Relaxed structures from a DFT study of these cases:
- an O vacancy near the interface of amorphous SiO2 on amorphous InGaZnO4
- an O vacancy with added 2 H near the interface of amorphous SiO2 on amorphous InGaZnO4

They can include metastable forms and reference structures, such as a clean host or a free molecule. Learned potentials proposed many of the starting structures, and made any amorphous part.

A periodic cell (Ga20H2In20O149Si35Zn20, charge +4), relaxed in HSE06:
246
Lattice="11 0 0 0 11 0 0 0 26.3236" pbc="T T T"
Si 9.348 10.092 0.084
O 7.678 10.073 0.19
O 4.598 10.318 0.324
O 6.748 1.914 0.395
Zn 8.781 2.102 0.429
Zn 0.511 5.777 0.504
O 1.647 7.418 0.525
O 9.911 0.546 0.573
Ga 6.238 0.174 0.679
O 1.972 2.381 0.724
O 4.674 3.681 0.719
O 1.852 10.318 0.706
In 5.446 5.81 0.939
O 9.609 5.966 1.062
O 6.8 7.42 1.062
O 10.049 9.009 1.068
In 0.805 0.868 1.61
Ga 0.959 8.714 1.822
Zn 2.937 3.67 1.911
In 8.738 7.572 1.911
O 9.144 3.199 1.99
O 1.099 4.754 2.165
O 6.115 0.032 2.474
Zn 4.519 9.656 2.512
O 4.394 5.597 2.69
Ga 10.686 3.712 2.809
O 2.639 8.649 2.774
O 10.924 7.554 3.06
O 0.563 10.326 3.101
Zn 7.948 2.461 3.196
O 3.505 0.137 3.318
O 0.464 2.103 3.275
O 3.449 3 3.628
Zn 3.673 7.209 3.599
O 8.223 8.674 3.616
O 6.235 3.009 3.659
Zn 0.815 5.987 3.769
Zn 7.4 10.399 3.806
In 5.018 1.358 3.925
Ga 5.487 4.672 3.85
O 7.014 5.748 3.93
Ga 2.192 10.101 4.018
O 5.13 8.464 4.052
O 8.558 0.971 4.251
O 10.305 4.596 4.445
In 10.627 0.746 4.693
Zn 6.816 7.588 4.69
O 2.403 6.335 4.826
In 10.004 8.311 4.78
Ga 2.525 2.33 5.032
O 6.188 0.088 5.215
In 8.41 5.128 5.325
O 1.702 0.731 5.355
O 4.814 4.838 5.583
O 2.519 9.188 5.587
Zn 5.015 9.547 5.752
O 10.578 9.966 5.799
O 4.196 2 5.932
O 8.62 7.127 5.852
Ga 3.055 5.106 6.058
O 0.217 7.103 6.121
O 1.861 3.68 6.205
In 7.872 1.306 6.331
O 10.04 1.981 6.311
Zn 10.848 3.757 6.315
O 7.249 3.637 6.387
Ga 1.919 7.672 6.422
Ga 5.373 3.388 6.665
O 6.144 8.109 6.657
In 1.86 10.566 7.153
O 9.457 4.921 7.255
O 3.109 6.472 7.326
O 4.159 10.172 7.449
O 8.068 10.524 7.437
O 6.069 1.718 7.508
Ga 10.014 6.749 7.498
Ga 4.394 0.972 7.604
Zn 9.926 9.927 7.64
Zn 5.12 6.788 7.659
Ga 7.456 8.789 7.754
O 4.04 3.914 7.948
O 1.657 8.66 8.147
O 2.663 1.303 8.207
Zn 10.337 1.724 8.343
Ga 7.93 4.073 8.273
O 6.606 5.566 8.261
O 9.16 8.189 8.31
Ga 2.377 3.099 8.411
O 0.27 0.026 8.468
O 8.455 2.234 8.455
O 0.541 3.336 8.646
O 0.36 6.221 8.826
Ga 6.738 1.436 9.227
H 6.603 5.786 9.219
O 4.386 7.641 9.345
In 2.29 6.986 9.355
O 6.729 9.042 9.469
In 4.678 9.667 9.528
O 4.947 0.749 9.603
Ga 10.753 4.697 9.629
O 6.52 3.274 9.763
Zn 4.773 4.112 9.853
O 8.903 4.715 9.87
Zn 0.961 9.627 9.912
O 3.007 3.126 10.25
O 7.584 0.682 10.672
O 3.571 5.649 10.672
In 8.267 9.687 10.666
O 2.902 10.102 10.691
In 3.1 1.14 10.799
O 10.268 10.134 10.806
O 6.397 5.914 10.917
Ga 4.921 6.912 11.007
O 1.483 8.005 11.067
O 9.881 2.286 11.299
In 7.891 2.7 11.287
Ga 8.141 5.692 11.301
O 0.426 4.941 11.366
Zn 2.383 4.398 11.596
Ga 10.613 0.678 11.752
O 9.125 7.123 11.756
O 1.311 1.315 11.923
O 4.74 8.389 12.078
In 0.164 6.94 12.242
O 6.188 2.61 12.554
Zn 10.453 3.697 12.557
O 8.417 4.353 12.598
O 7.561 9.457 12.61
In 2.718 8.872 12.73
O 3.766 1.426 12.823
Si 5.252 1.573 13.394
O 2.089 6.782 13.367
Ga 5.793 9.198 13.448
O 9.941 10.98 13.385
O 5.981 0.145 13.537
O 2.26 4.062 13.479
Zn 8.565 8.009 13.466
Zn 7.958 0.189 13.575
O 10.468 8.338 13.696
O 1.395 10.133 13.792
In 1.889 1.794 13.871
O 10.901 2.577 14.099
In 7.051 3.714 14.204
O 0.117 5.43 14.165
Si 10.852 9.835 14.169
O 8.271 1.993 14.327
Si 1.895 5.445 14.261
O 4.13 9.319 14.42
O 6.803 7.965 14.487
O 5.289 2.441 14.801
O 6.269 5.384 14.878
Si 9.65 2.423 15.096
O 8.701 6.452 15.134
H 4.554 2.702 15.381
Si 9.955 5.436 15.357
Si 7.044 6.662 15.428
O 9.231 3.978 15.496
O 2.743 5.497 15.63
O 10.304 9.961 15.693
O 2.444 1.833 15.775
Si 4.17 9.675 16.028
O 5.439 10.656 16.244
O 9.952 1.475 16.337
O 10.875 5.806 16.564
O 2.834 10.376 16.581
O 7.942 10.867 16.621
Si 9.556 10.938 16.746
O 4.461 8.346 16.858
O 4.256 3.695 16.979
O 6.7 6.946 16.968
Si 2.544 0.904 17.083
Si 3.337 5.045 17.098
Si 6.505 0.236 17.306
O 6.252 1.846 17.43
Si 5.326 7.342 17.767
O 1.968 4.845 17.943
O 4.326 6.072 17.859
O 1.237 0.968 18.006
O 3.768 1.395 18.04
Si 4.883 2.553 17.987
Si 0.462 5.446 18.005
O 10.055 10.588 18.224
O 10.473 4.365 18.639
O 0.412 6.895 18.677
O 6.382 10.556 18.761
Si 0.054 0.592 19.024
O 5.809 8.016 19.164
O 10.123 1.86 19.375
O 5.246 3.215 19.399
Si 10.311 3.362 19.888
O 2.531 7.895 19.859
Si 5.821 9.51 19.858
Si 1.051 7.288 20.083
O 4.278 9.793 20.254
O 0.648 10.947 20.357
O 3.092 4.151 20.529
Si 4.665 3.913 20.722
O 9.012 3.852 20.72
O 0.658 3.384 20.771
O 0.141 8.398 20.797
O 5.339 5.37 20.947
O 1.135 5.946 20.959
Si 3.337 8.72 20.997
Si 1.708 4.479 21.264
O 6.612 9.659 21.259
Si 0.721 9.768 21.438
O 4.141 7.636 21.892
O 2.255 9.518 21.897
O 4.917 2.99 22.017
Si 5.083 6.367 22.19
Si 8.77 3.909 22.304
O 6.52 6.949 22.604
O 7.459 3.077 22.708
O 10.82 10.095 22.715
Si 6.695 10.347 22.744
O 6.007 0.808 22.798
O 8.972 8.112 22.829
O 1.936 4.466 22.856
O 8.642 5.434 22.88
Si 6.027 2.394 23.016
O 10.134 3.373 22.982
O 8.275 10.639 22.991
Si 8.003 6.881 23.198
Si 9.439 9.594 23.335
O 4.403 5.463 23.388
O 6.091 9.452 23.943
Si 2.964 4.966 23.972
Si 10.582 3.435 24.523
O 5.623 2.757 24.558
O 2.409 6.287 24.742
O 0.727 2.32 24.776
O 7.825 6.914 24.828
O 9.696 9.613 24.929
O 3.002 3.66 24.96
O 2.897 9.037 25.093
O 2.947 0.862 25.167
O 10.899 4.907 25.153
O 9.142 3.168 25.272
Si 2.212 2.314 25.429
In 6.357 8.336 25.569
In 8.731 5.227 25.715
Si 2.836 7.521 25.699
Si 3.072 10.423 25.939
Si 5.891 3.196 26.081
O 4.404 7.247 26.145
O 6.808 4.555 26.203

A periodic cell (Ga20H2In20O149Si35Zn20, charge +3, net moment 1 μB), relaxed in HSE06:
246
Lattice="11 0 0 0 11 0 0 0 26.3236" pbc="T T T"
O 6.876 4.576 0.031
Si 9.348 10.122 0.069
O 4.72 10.329 0.12
O 7.652 9.997 0.157
O 6.721 1.924 0.433
O 9.785 0.579 0.454
O 1.586 7.5 0.536
Zn 8.857 2.173 0.562
O 4.642 3.792 0.593
Zn 0.465 5.829 0.557
Ga 6.288 0.175 0.701
O 2.135 2.507 0.728
O 2.078 10.426 0.828
In 5.416 5.837 0.932
O 9.569 6.057 1.034
O 6.688 7.486 1.134
O 10.036 9.068 1.127
Zn 3.03 3.893 1.934
In 8.669 7.641 1.871
Ga 0.948 8.798 1.862
In 1.892 1.028 2.19
O 9.129 3.227 2.167
O 1.097 4.768 2.187
O 6.063 10.84 2.479
Zn 4.599 9.455 2.642
O 4.346 5.466 2.695
O 2.728 8.515 2.836
Ga 10.742 3.647 2.866
O 0.003 7.566 3.101
O 6.045 2.903 3.219
O 0.745 10.316 3.15
O 0.551 2.096 3.429
Zn 7.897 2.517 3.413
O 3.201 2.588 3.426
O 3.502 10.989 3.355
Zn 3.692 7.052 3.729
O 8.2 8.596 3.661
Ga 5.571 4.568 3.801
Zn 0.85 5.972 3.819
Zn 7.434 10.351 3.809
O 7.039 5.665 3.94
In 5.04 1.266 3.971
Ga 2.251 9.867 4.147
O 8.586 0.88 4.226
O 5.155 8.302 4.23
O 10.389 4.588 4.496
In 10.655 0.65 4.657
Zn 6.864 7.464 4.789
In 9.983 8.211 4.791
O 2.428 6.209 4.947
Ga 2.532 2.252 5.107
O 6.208 10.993 5.26
O 1.751 0.614 5.437
In 8.446 4.994 5.353
O 4.792 4.66 5.483
O 7.331 3.222 5.633
O 2.606 9.058 5.727
O 10.525 9.894 5.769
O 4.247 1.966 5.894
O 8.616 6.998 5.869
Zn 5.088 9.413 5.888
O 0.194 7.079 6.167
In 7.905 1.263 6.312
O 10.095 1.909 6.311
O 1.887 3.582 6.277
Zn 10.879 3.694 6.272
Ga 3.149 5.004 6.25
Ga 1.916 7.541 6.489
Ga 5.687 3.553 6.706
O 6.236 8.037 6.903
In 1.981 10.538 7.241
O 9.462 4.82 7.317
O 2.961 6.363 7.469
Ga 9.986 6.682 7.518
O 4.252 10.263 7.474
O 8.143 10.593 7.539
Ga 4.5 1.087 7.575
O 6.146 1.894 7.627
Zn 10.012 9.895 7.632
O 6.6 4.906 7.713
O 4.017 3.913 7.935
Ga 7.523 8.896 7.872
Zn 5.733 6.626 8.174
O 1.647 8.674 8.241
O 2.778 1.289 8.318
Zn 10.377 1.703 8.289
O 9.193 8.177 8.313
Ga 2.404 3.082 8.447
O 0.328 0.027 8.479
O 8.499 2.236 8.511
Ga 8.023 4.041 8.569
O 0.586 3.281 8.752
O 0.325 6.245 8.881
O 4.363 7.716 9.329
Ga 6.862 1.499 9.42
In 2.286 6.979 9.389
In 4.718 9.725 9.5
O 6.772 9.13 9.58
O 5.069 0.768 9.7
Ga 10.824 4.686 9.663
Zn 4.866 4.081 9.775
Zn 0.921 9.609 9.932
O 6.65 3.313 10.009
O 8.993 4.831 9.969
O 3.113 3.119 10.316
O 6.407 6.229 10.263
O 3.639 5.676 10.712
O 2.918 10.075 10.733
In 3.111 1.126 10.805
O 10.24 10.194 10.793
O 7.696 0.719 10.934
In 8.273 9.621 10.867
Ga 4.923 6.988 10.956
Ga 7.955 5.836 11.136
O 1.444 7.968 11.174
O 0.619 4.953 11.341
O 9.819 2.494 11.451
Zn 2.498 4.404 11.623
Ga 10.478 0.791 11.681
O 8.979 7.257 11.665
In 7.804 2.722 11.822
O 1.231 1.315 11.875
In 0.051 6.873 12.248
O 4.732 8.322 12.197
O 5.781 2.491 12.496
O 7.51 4.721 12.545
Zn 10.794 3.704 12.626
In 2.707 8.93 12.682
O 7.505 9.377 12.833
O 3.604 1.034 12.927
O 9.916 10.956 13.342
Si 5.06 1.433 13.496
In 5.632 4.399 13.454
Zn 8.488 7.826 13.526
Zn 7.896 0.194 13.566
O 2.476 4.298 13.577
O 10.338 5.401 13.638
O 2.08 6.979 13.644
Ga 5.748 9.121 13.585
O 5.925 0.093 13.707
O 10.391 8.299 13.687
In 1.706 1.292 13.926
O 8.289 2.049 13.95
O 1.329 10.121 13.858
Si 10.748 9.793 14.146
O 10.97 2.525 14.165
Si 2.554 5.666 14.347
O 6.65 7.594 14.48
O 4.088 9.233 14.548
O 4.886 2.469 14.768
Si 9.529 2.429 14.936
Si 9.863 5.326 15.175
H 4.047 2.373 15.28
O 6.394 5.097 15.389
O 8.699 6.464 15.439
O 9.198 3.909 15.52
O 2.499 1.774 15.733
O 3.348 5.706 15.714
Si 7.086 6.591 15.667
O 10.246 9.913 15.683
H 6.057 4.567 16.132
O 0.179 5.56 16.098
Si 4.107 9.63 16.141
O 9.728 1.43 16.174
O 5.356 10.627 16.342
O 7.863 10.72 16.587
O 2.778 10.364 16.68
Si 9.47 10.922 16.683
O 4.411 8.333 17.027
Si 2.536 0.927 17.111
O 4.512 3.788 17.093
O 6.681 7.008 17.145
Si 3.552 5.089 17.24
Si 6.494 0.192 17.327
O 6.297 1.805 17.426
Si 0.559 5.428 17.681
O 2.063 4.793 17.755
O 1.2 1.061 17.979
O 3.762 1.467 18.032
Si 4.974 2.523 18.042
Si 5.324 7.408 17.97
O 4.404 6.091 18.157
O 0.576 6.936 18.247
O 9.992 10.698 18.175
O 10.518 4.497 18.47
O 6.403 10.59 18.811
Si 10.98 0.711 18.977
O 10.092 2.023 19.273
O 5.844 8.089 19.326
O 5.33 3.102 19.488
O 2.572 8.047 19.598
Si 1.105 7.368 19.712
Si 10.323 3.531 19.772
Si 5.844 9.606 19.96
O 0.515 0.035 20.321
O 4.291 9.888 20.306
O 0.121 8.431 20.417
O 3.126 4.105 20.461
O 1.237 6.023 20.58
O 0.665 3.508 20.656
O 9.083 4.048 20.676
Si 4.689 3.872 20.754
O 5.338 5.342 20.93
Si 3.295 8.755 20.876
Si 1.742 4.595 21.119
Si 0.613 9.734 21.268
O 6.668 9.788 21.311
O 4.049 7.605 21.727
O 2.144 9.478 21.737
O 4.902 2.998 22.08
Si 5.034 6.392 22.126
Si 8.791 3.969 22.27
O 7.492 3.063 22.543
O 6.463 7.002 22.504
O 10.744 9.936 22.582
O 1.898 4.734 22.708
O 8.899 8.084 22.84
Si 6.708 10.391 22.835
O 6.03 0.852 22.912
O 8.546 5.443 22.933
Si 6.079 2.446 23.039
O 10.131 3.431 22.993
O 8.283 10.638 23.13
Si 7.887 6.898 23.22
O 4.361 5.544 23.352
Si 9.421 9.534 23.377
Si 2.907 5.053 23.917
O 6.04 9.404 23.896
O 5.766 2.912 24.557
Si 10.545 3.466 24.562
O 0.704 2.373 24.824
O 2.946 3.686 24.797
O 2.373 6.339 24.756
O 7.65 6.923 24.836
O 9.752 9.504 24.95
O 2.947 0.915 25.14
O 2.839 9.09 25.089
O 10.877 4.951 25.167
O 9.108 3.211 25.31
Si 2.21 2.364 25.429
In 6.234 8.439 25.636
In 8.713 5.284 25.692
Si 2.775 7.582 25.718
Si 3.136 10.477 25.911
Si 5.946 3.241 26.123
O 4.333 7.297 26.188

A periodic cell (Ga20H2In20O149Si35Zn20, charge +2), relaxed in HSE06:
246
Lattice="11 0 0 0 11 0 0 0 26.3236" pbc="T T T"
O 6.867 4.559 0
Si 9.339 10.104 0.075
O 4.737 10.315 0.099
O 7.644 9.979 0.164
O 9.774 0.565 0.445
O 6.725 1.909 0.445
O 1.585 7.488 0.539
Zn 8.854 2.162 0.6
O 4.647 3.769 0.601
Zn 0.457 5.815 0.58
Ga 6.29 0.162 0.715
O 2.152 2.491 0.747
O 2.097 10.419 0.837
In 5.414 5.817 0.924
O 9.556 6.05 1.026
O 6.678 7.471 1.133
O 10.031 9.056 1.135
In 8.656 7.629 1.872
Ga 0.958 8.775 1.881
Zn 3.03 3.882 1.96
In 1.902 1.012 2.21
O 9.114 3.226 2.193
O 1.092 4.752 2.198
O 6.068 10.817 2.489
O 4.352 5.45 2.692
Zn 4.617 9.431 2.681
O 2.743 8.499 2.846
Ga 10.738 3.63 2.882
O 0.011 7.539 3.096
O 6.043 2.885 3.213
O 0.76 10.292 3.155
O 0.527 2.062 3.408
O 3.516 10.975 3.364
Zn 7.899 2.513 3.461
O 3.194 2.575 3.45
Zn 3.703 7.033 3.744
O 8.205 8.585 3.661
Ga 5.584 4.555 3.799
Zn 7.441 10.339 3.831
O 7.052 5.652 3.941
Zn 0.85 5.951 3.853
In 5.051 1.25 3.988
O 8.594 0.862 4.242
Ga 2.262 9.856 4.161
O 5.169 8.277 4.252
O 10.399 4.566 4.513
In 10.664 0.643 4.683
Zn 6.878 7.45 4.812
In 9.992 8.2 4.784
O 2.441 6.189 4.949
Ga 2.569 2.242 5.148
O 6.207 10.972 5.271
O 1.77 0.608 5.443
In 8.452 4.98 5.368
O 4.804 4.647 5.474
O 7.339 3.2 5.612
O 2.661 9.049 5.733
O 10.586 9.866 5.756
O 4.283 1.952 5.917
O 8.629 6.989 5.861
Zn 5.087 9.395 5.924
O 0.207 7.058 6.144
In 7.909 1.258 6.337
O 10.091 1.904 6.328
O 1.9 3.576 6.296
Zn 10.886 3.687 6.314
Ga 3.173 5.008 6.268
Ga 1.919 7.55 6.504
Ga 5.694 3.541 6.709
O 6.269 8.041 6.916
O 9.459 4.807 7.313
In 2.039 10.535 7.256
O 2.981 6.377 7.468
Ga 10.005 6.666 7.514
O 4.288 10.264 7.522
O 8.223 10.568 7.478
Ga 4.55 1.086 7.63
Zn 10.08 9.857 7.628
O 6.188 1.907 7.661
O 6.615 4.898 7.702
O 4.026 3.916 7.905
Ga 7.553 8.916 7.882
Zn 5.771 6.643 8.197
O 1.624 8.668 8.211
O 2.805 1.298 8.305
Zn 10.38 1.682 8.309
O 9.214 8.162 8.312
Ga 2.397 3.083 8.416
O 0.37 0.033 8.453
O 8.514 2.231 8.583
Ga 8.013 4.039 8.607
O 0.573 3.281 8.743
O 0.353 6.214 8.834
O 4.353 7.759 9.322
In 2.282 6.998 9.386
Ga 6.897 1.522 9.535
O 6.827 9.228 9.581
In 4.75 9.75 9.582
O 5.104 0.801 9.73
Ga 10.817 4.691 9.675
Zn 4.855 4.085 9.753
O 6.65 3.354 10.036
O 8.987 4.904 9.951
Zn 0.943 9.662 9.96
O 6.442 6.349 10.203
O 3.108 3.127 10.259
O 3.676 5.661 10.649
O 2.906 10.117 10.724
O 10.242 10.306 10.728
In 3.08 1.16 10.825
Ga 4.919 7.01 10.938
In 8.354 9.546 10.904
O 7.735 0.771 11.081
Ga 7.979 5.952 11.109
O 1.435 8.01 11.143
O 0.625 4.998 11.317
O 9.798 2.624 11.5
Zn 2.497 4.396 11.57
O 9.027 7.358 11.643
Ga 10.427 0.894 11.666
O 1.194 1.407 11.854
In 7.785 2.884 11.93
O 4.769 8.42 12.106
In 0.158 6.872 12.326
O 7.407 4.904 12.513
O 5.758 2.667 12.584
Zn 10.91 3.751 12.696
In 2.724 8.901 12.703
O 7.529 9.368 12.847
O 3.594 1.157 12.904
Zn 7.857 0.277 13.335
In 5.462 4.691 13.344
O 9.904 10.985 13.285
O 2.314 6.852 13.436
Si 5.052 1.529 13.513
O 2.292 4.181 13.482
O 5.898 0.148 13.585
O 10.29 5.44 13.632
Zn 8.525 7.836 13.565
Ga 5.755 9.177 13.553
O 10.444 8.34 13.688
O 1.344 10.185 13.81
In 1.713 1.398 13.907
O 8.258 2.076 13.951
Si 3.009 5.521 14.042
Si 10.766 9.861 14.107
O 10.926 2.525 14.205
O 6.561 7.62 14.458
O 4.076 9.268 14.504
O 4.856 2.381 14.88
Si 9.478 2.46 14.954
Si 9.805 5.369 15.168
H 3.997 2.261 15.34
O 6.399 5.101 15.331
O 8.639 6.533 15.358
O 9.134 3.951 15.5
O 3.334 5.608 15.622
Si 7.019 6.609 15.624
O 10.268 10.001 15.645
O 2.435 1.784 15.764
H 6.074 4.534 16.047
Si 4.091 9.639 16.104
O 9.641 1.483 16.218
O 0.035 5.627 16.159
O 5.355 10.618 16.302
O 7.854 10.683 16.602
O 2.764 10.364 16.66
Si 9.449 10.949 16.669
O 4.378 8.337 16.987
Si 2.514 0.916 17.118
O 4.483 3.765 17.11
Si 3.506 5.063 17.148
O 6.639 7.003 17.118
Si 6.479 0.173 17.309
O 6.292 1.782 17.44
O 2.021 4.786 17.705
Si 0.522 5.427 17.681
Si 5.267 7.388 17.926
O 1.2 1.039 18.021
O 3.757 1.433 18.031
Si 4.96 2.505 18.033
O 4.333 6.084 18.089
O 9.982 10.693 18.158
O 0.556 6.92 18.294
O 10.511 4.482 18.506
O 6.366 10.553 18.789
Si 10.96 0.687 18.987
O 10.076 1.999 19.302
O 5.775 8.057 19.301
O 5.321 3.065 19.493
O 2.561 8.033 19.627
Si 1.102 7.338 19.746
Si 10.311 3.51 19.792
Si 5.817 9.572 19.937
O 4.279 9.879 20.329
O 0.475 10.998 20.336
O 3.106 4.046 20.471
O 0.117 8.39 20.468
O 1.252 5.999 20.619
O 0.644 3.481 20.692
Si 4.674 3.84 20.745
O 9.073 4.025 20.706
O 5.296 5.324 20.918
Si 3.287 8.744 20.897
Si 1.736 4.558 21.135
Si 0.604 9.71 21.29
O 6.662 9.742 21.285
O 4.044 7.597 21.755
O 2.139 9.474 21.759
O 4.906 2.986 22.085
Si 5.023 6.37 22.123
Si 8.79 3.939 22.298
O 6.467 6.956 22.485
O 7.492 3.033 22.577
O 10.745 9.912 22.613
O 1.902 4.692 22.726
O 8.896 8.052 22.843
Si 6.699 10.353 22.805
O 6.023 0.818 22.882
Si 6.071 2.41 23.04
O 10.129 3.401 23.021
O 8.546 5.411 22.975
O 8.272 10.605 23.109
Si 7.877 6.873 23.226
O 4.362 5.527 23.361
Si 9.41 9.505 23.381
Si 2.909 5.038 23.926
O 6.038 9.367 23.873
O 5.748 2.85 24.565
Si 10.551 3.447 24.588
O 0.714 2.359 24.849
O 2.952 3.682 24.823
O 2.368 6.333 24.75
O 7.63 6.914 24.839
O 9.726 9.477 24.956
O 2.957 0.907 25.147
O 2.838 9.081 25.094
O 10.883 4.938 25.18
O 9.118 3.194 25.343
Si 2.222 2.354 25.449
In 6.218 8.435 25.636
In 8.71 5.272 25.683
Si 2.771 7.57 25.718
Si 3.146 10.467 25.915
Si 5.944 3.215 26.123
O 4.328 7.28 26.185
